Relaxed crystal structures

V2MoSi (P42/mmc), relaxed in r2SCAN:
{"group": "P4_2/mmc", "cell": {"a": 4.709, "c": 4.84}, "sites": [["V", "4k", 0.2512, 0.5, 0.5], ["Mo", "2e", 0, 0, 0.25], ["Si", "2c", 0, 0.5, 0]]}

NbV2Si (Ama2), relaxed in r2SCAN:
{"group": "Ama2", "cell": {"a": 4.851, "b": 6.832, "c": 6.819}, "sites": [["V", "4a", 0, 0, 0.5], ["V", "4b", 0.25, 0.1243, 0.1264], ["Nb", "4b", 0.25, 0.8724, 0.8741], ["Si", "4b", 0.25, 0.755, 0.2518]]}

TaV2Si (Ama2), relaxed in r2SCAN:
{"group": "Ama2", "cell": {"a": 4.819, "b": 6.857, "c": 6.848}, "sites": [["V", "4a", 0, 0, 0.5], ["V", "4b", 0.25, 0.1243, 0.1244], ["Ta", "4b", 0.25, 0.8731, 0.874], ["Si", "4b", 0.25, 0.7544, 0.2503]]}

NbV2Ru (Fm-3m), relaxed in r2SCAN:
{"group": "Fm-3m", "cell": {"a": 6.109}, "sites": [["V", "8c", 0.25, 0.25, 0.25], ["Nb", "4a", 0, 0, 0], ["Ru", "4b", 0.5, 0.5, 0.5]]}

TaV2Si (I-42m), relaxed in r2SCAN:
{"group": "I-42m", "cell": {"a": 9.62, "c": 5}, "sites": [["Ta", "8f", 0.3485, 0, 0], ["V", "8i", 0.0817, 0.0817, 0.2239], ["V", "8i", 0.226, 0.226, 0.7541], ["Si", "8g", 0.2768, 0, 0.5]]}

V2WSi (Ama2), relaxed in r2SCAN:
{"group": "Ama2", "cell": {"a": 4.705, "b": 6.756, "c": 6.766}, "sites": [["V", "4a", 0, 0, 0.5], ["V", "4b", 0.25, 0.127, 0.1217], ["W", "4b", 0.25, 0.875, 0.8725], ["Si", "4b", 0.25, 0.7575, 0.248]]}

ScV2Os (Fm-3m), relaxed in r2SCAN:
{"group": "Fm-3m", "cell": {"a": 6.256}, "sites": [["V", "8c", 0.25, 0.25, 0.25], ["Sc", "4a", 0, 0, 0], ["Os", "4b", 0.5, 0.5, 0.5]]}

TaV2Si (Cm), relaxed in r2SCAN:
{"group": "Cm", "cell": {"a": 8.537, "b": 4.855, "c": 8.196, "beta": 90.03}, "sites": [["Ta", "2a", 0.3333, 0, 0.067], ["V", "2a", 0.3308, 0, 0.4395], ["Ta", "2a", 0.6699, 0, 0.5581], ["Ta", "2a", 0.6692, 0, 0.9409], ["Si", "2a", 0.0066, 0, -0.0011], ["Si", "2a", 0.0067, 0, 0.5029], ["Si", "2a", 0.8273, 0, 0.2512], ["V", "4b", 0.5818, 0.2473, 0.2533], ["V", "2a", 0.1769, 0, 0.7492], ["V", "4b", 0.42, 0.2403, 0.7488]]}

TiV2W (F-43m), relaxed in r2SCAN:
{"group": "F-43m", "cell": {"a": 6.21}, "sites": [["V", "4a", 0, 0, 0], ["Ti", "4b", 0.5, 0.5, 0.5], ["V", "4c", 0.25, 0.25, 0.25], ["W", "4d", 0.75, 0.75, 0.75]]}
